Relaxed structures: P-3m1 Sb2Te(0001) on I4/mmm VNi3(112)

4 cells of Sb2Te(0001) on 3 of VNi3(112), with [11-20] along [11-1]; the film is strained by +0.2% and −1.1% in the plane and +1.0% along its normal. The learned potential PET-MAD placed the film on the substrate, for up to three pairs of terminations. DFT then relaxed up to 6 Å on each side of the interface, with the rest of the substrate held and the rest of the film rigid, and the same atoms of each slab alone.

The interface (54 Ni, 24 Sb, 12 Te and 18 V atoms), relaxed in r2SCAN+rVV10:
108
Lattice="4.325 0 0 0 14.7813 0 0 0 40.96" pbc="T T F"
Ni 1.639 0 6.78
Ni 3.796 1.215 6.804
Ni 3.796 3.714 6.805
Ni 1.639 4.927 6.78
Ni 3.796 6.142 6.804
Ni 3.796 8.641 6.805
Ni 1.639 9.854 6.78
Ni 3.796 11.069 6.804
Ni 3.796 13.568 6.805
V 1.658 2.464 6.864
V 1.658 7.391 6.864
V 1.658 12.318 6.864
V 3.041 0 8.75
V 3.041 4.927 8.75
V 3.041 9.854 8.75
Ni 0.896 1.237 8.809
Ni 3.06 2.463 8.781
Ni 0.896 3.687 8.809
Ni 0.896 6.164 8.809
Ni 3.06 7.391 8.781
Ni 0.896 8.614 8.809
Ni 0.896 11.091 8.809
Ni 3.06 12.318 8.781
Ni 0.896 13.542 8.809
Ni 0.129 0.001 10.813
Ni 2.299 1.23 10.807
V 0.136 2.463 10.827
Ni 2.299 3.695 10.807
Ni 0.129 4.928 10.813
Ni 2.299 6.157 10.807
V 0.136 7.39 10.827
Ni 2.299 8.622 10.807
Ni 0.129 9.855 10.813
Ni 2.299 11.084 10.807
V 0.136 12.318 10.827
Ni 2.299 13.549 10.807
V 1.51 0.003 12.796
Ni 3.682 1.234 12.833
Ni 1.53 2.462 12.837
Ni 3.688 3.695 12.84
V 1.521 4.92 12.798
Ni 3.682 6.16 12.831
Ni 1.533 7.389 12.815
Ni 3.685 8.623 12.833
V 1.525 9.857 12.798
Ni 3.687 11.085 12.837
Ni 1.53 12.32 12.826
Ni 3.681 13.547 12.828
Ni 0.779 6.156 14.819
Ni 0.786 8.628 14.822
Ni 0.774 11.085 14.839
Ni 0.748 13.548 14.841
Ni 2.904 14.778 14.835
Ni 0.746 1.229 14.857
V 2.946 2.46 14.912
Ni 0.768 3.693 14.859
Ni 2.92 4.925 14.862
V 2.956 7.394 14.886
Ni 2.929 9.857 14.882
V 2.943 12.323 14.887
Ni 2.161 1.228 16.848
V 0.012 4.969 16.778
V 0.058 9.824 16.782
Ni 2.161 13.542 16.849
V 4.276 14.764 16.786
Ni 0 2.444 16.91
Ni 2.145 3.708 16.876
Ni 2.21 6.156 16.863
Ni 0.041 7.393 16.853
Ni 2.225 8.622 16.888
Ni 2.155 11.088 16.866
Ni 0.016 12.326 16.874
Sb 3.49 3.634 19.044
Sb 1.453 7.348 19.004
Sb 3.434 11.19 19.026
Sb 1.551 0.06 19.054
Sb 1.313 9.843 20.627
Sb 1.377 2.464 20.706
Sb 3.608 6.17 20.66
Sb 3.628 13.579 20.668
Sb 3.536 1.264 22.849
Sb 1.396 4.963 22.844
Sb 3.544 8.643 22.802
Sb 1.42 12.333 22.841
Sb 1.393 0.029 24.411
Sb 3.556 3.724 24.411
Sb 1.393 7.419 24.411
Sb 3.556 11.115 24.411
Te 1.393 2.479 27.004
Te 3.555 6.174 27.004
Te 1.393 9.869 27.004
Te 3.555 13.565 27.004
Sb 3.556 1.252 28.705
Sb 1.394 4.947 28.705
Sb 3.556 8.643 28.705
Sb 1.394 12.338 28.705
Te 1.394 0.042 30.637
Te 3.556 3.737 30.637
Te 1.394 7.433 30.637
Te 3.556 11.128 30.637
Sb 1.397 2.522 32.608
Sb 3.56 6.218 32.608
Sb 1.397 9.913 32.608
Sb 3.56 13.608 32.608
Te 3.559 1.296 34.292
Te 1.396 4.992 34.292
Te 3.559 8.687 34.292
Te 1.396 12.382 34.292

The strained slab of P-3m1 Sb2Te(0001) alone (24 Sb and 12 Te atoms), relaxed in r2SCAN+rVV10:
36
Lattice="4.325 0 0 0 14.7813 0 0 0 28.8" pbc="T T F"
Sb 1.377 0.044 6.738
Sb 3.54 3.739 6.736
Sb 1.377 7.434 6.738
Sb 3.54 11.129 6.736
Sb 1.377 2.513 8.268
Sb 3.54 6.206 8.269
Sb 1.378 9.902 8.268
Sb 3.54 13.596 8.268
Sb 3.538 1.27 10.615
Sb 1.376 4.965 10.616
Sb 3.538 8.66 10.616
Sb 1.376 12.355 10.616
Sb 1.376 0.043 12.142
Sb 3.538 3.738 12.142
Sb 1.376 7.434 12.142
Sb 3.538 11.129 12.142
Te 1.376 2.493 14.735
Te 3.538 6.188 14.735
Te 1.376 9.884 14.735
Te 3.538 13.579 14.735
Sb 3.539 1.266 16.436
Sb 1.376 4.962 16.436
Sb 3.539 8.657 16.436
Sb 1.376 12.352 16.436
Te 1.376 0.056 18.369
Te 3.539 3.752 18.369
Te 1.376 7.447 18.369
Te 3.539 11.142 18.369
Sb 1.38 2.537 20.339
Sb 3.542 6.232 20.339
Sb 1.38 9.927 20.339
Sb 3.542 13.623 20.339
Te 3.542 1.311 22.023
Te 1.379 5.006 22.023
Te 3.542 8.701 22.023
Te 1.379 12.397 22.023

The interface (54 Ni, 24 Sb, 12 Te and 18 V atoms), relaxed in r2SCAN+rVV10:
108
Lattice="4.325 0 0 0 14.7813 0 0 0 40.96" pbc="T T F"
Ni 1.639 0 6.672
Ni 3.796 1.215 6.695
Ni 3.796 3.714 6.696
Ni 1.639 4.927 6.672
Ni 3.796 6.142 6.695
Ni 3.796 8.641 6.696
Ni 1.639 9.854 6.672
Ni 3.796 11.069 6.695
Ni 3.796 13.568 6.696
V 1.658 2.464 6.756
V 1.658 7.391 6.756
V 1.658 12.318 6.756
V 3.041 0 8.641
V 3.041 4.927 8.641
V 3.041 9.854 8.641
Ni 0.896 1.237 8.701
Ni 3.06 2.463 8.672
Ni 0.896 3.687 8.701
Ni 0.896 6.164 8.701
Ni 3.06 7.391 8.672
Ni 0.896 8.614 8.701
Ni 0.896 11.091 8.701
Ni 3.06 12.318 8.672
Ni 0.896 13.542 8.701
Ni 0.129 0.001 10.705
Ni 2.299 1.23 10.698
V 0.136 2.463 10.719
Ni 2.299 3.695 10.698
Ni 0.129 4.928 10.705
Ni 2.299 6.157 10.698
V 0.136 7.39 10.719
Ni 2.299 8.622 10.698
Ni 0.129 9.855 10.705
Ni 2.299 11.084 10.698
V 0.136 12.318 10.719
Ni 2.299 13.549 10.698
V 1.524 0.004 12.693
Ni 3.687 1.23 12.73
Ni 1.531 2.466 12.722
Ni 3.683 3.693 12.722
V 1.513 4.929 12.691
Ni 3.683 6.162 12.726
Ni 1.53 7.39 12.728
Ni 3.688 8.623 12.731
V 1.521 9.85 12.689
Ni 3.682 11.089 12.723
Ni 1.533 12.318 12.705
Ni 3.684 13.551 12.725
Ni 0.77 1.233 14.741
Ni 0.748 3.697 14.742
Ni 2.912 4.924 14.727
Ni 0.768 8.622 14.749
Ni 0.781 11.085 14.709
Ni 0.785 13.556 14.715
Ni 2.93 0.006 14.78
V 2.939 2.467 14.774
Ni 0.75 6.153 14.751
V 2.946 7.388 14.786
Ni 2.925 9.852 14.762
V 2.956 12.325 14.769
Ni 2.161 3.688 16.73
V 4.279 4.916 16.695
Ni 2.169 6.161 16.729
V 0.024 9.897 16.671
Ni 2.217 11.086 16.746
Ni 0.037 12.32 16.744
V 0.047 14.75 16.684
Ni 2.147 1.235 16.759
Ni 4.324 2.477 16.771
Ni 0.003 7.372 16.784
Ni 2.151 8.628 16.762
Ni 2.22 13.545 16.771
Te 3.454 1.276 18.902
Te 1.541 4.989 18.928
Te 3.532 8.57 18.905
Te 1.456 12.25 18.886
Sb 3.652 11.086 20.74
Sb 3.669 3.69 20.802
Sb 1.35 7.421 20.806
Sb 1.346 14.721 20.755
Te 1.469 2.478 22.666
Te 3.591 6.194 22.687
Te 1.413 9.893 22.75
Te 3.537 13.577 22.711
Sb 3.583 1.277 24.706
Sb 1.421 4.972 24.706
Sb 3.583 8.667 24.706
Sb 1.421 12.362 24.706
Te 1.423 0.052 26.408
Te 3.586 3.748 26.408
Te 1.423 7.443 26.408
Te 3.586 11.138 26.408
Sb 1.42 2.501 29.001
Sb 3.582 6.196 29.001
Sb 1.42 9.891 29.001
Sb 3.582 13.587 29.001
Sb 3.587 1.283 30.521
Sb 1.425 4.978 30.521
Sb 3.587 8.674 30.521
Sb 1.425 12.369 30.521
Sb 1.425 0.054 32.842
Sb 3.587 3.749 32.842
Sb 1.425 7.445 32.842
Sb 3.587 11.14 32.842
Sb 1.423 2.526 34.362
Sb 3.586 6.221 34.362
Sb 1.423 9.917 34.362
Sb 3.586 13.612 34.362

The strained slab of P-3m1 Sb2Te(0001) alone (24 Sb and 12 Te atoms), relaxed in r2SCAN+rVV10:
36
Lattice="4.325 0 0 0 14.7813 0 0 0 28.8" pbc="T T F"
Te 3.576 1.258 6.751
Te 1.413 4.954 6.751
Te 3.576 8.649 6.751
Te 1.413 12.345 6.751
Sb 1.413 0.02 8.431
Sb 3.575 3.715 8.431
Sb 1.413 7.41 8.431
Sb 3.575 11.106 8.431
Te 1.412 2.513 10.404
Te 3.575 6.208 10.404
Te 1.412 9.903 10.404
Te 3.575 13.599 10.404
Sb 3.573 1.29 12.367
Sb 1.41 4.985 12.367
Sb 3.573 8.681 12.367
Sb 1.41 12.376 12.367
Te 1.413 0.066 14.069
Te 3.575 3.761 14.069
Te 1.413 7.457 14.069
Te 3.575 11.152 14.069
Sb 1.409 2.514 16.662
Sb 3.571 6.21 16.662
Sb 1.409 9.905 16.662
Sb 3.571 13.6 16.662
Sb 3.577 1.296 18.182
Sb 1.414 4.992 18.182
Sb 3.577 8.687 18.182
Sb 1.414 12.382 18.182
Sb 1.414 0.068 20.503
Sb 3.576 3.763 20.503
Sb 1.414 7.458 20.503
Sb 3.576 11.153 20.503
Sb 1.413 2.54 22.023
Sb 3.575 6.235 22.023
Sb 1.413 9.93 22.023
Sb 3.575 13.626 22.023
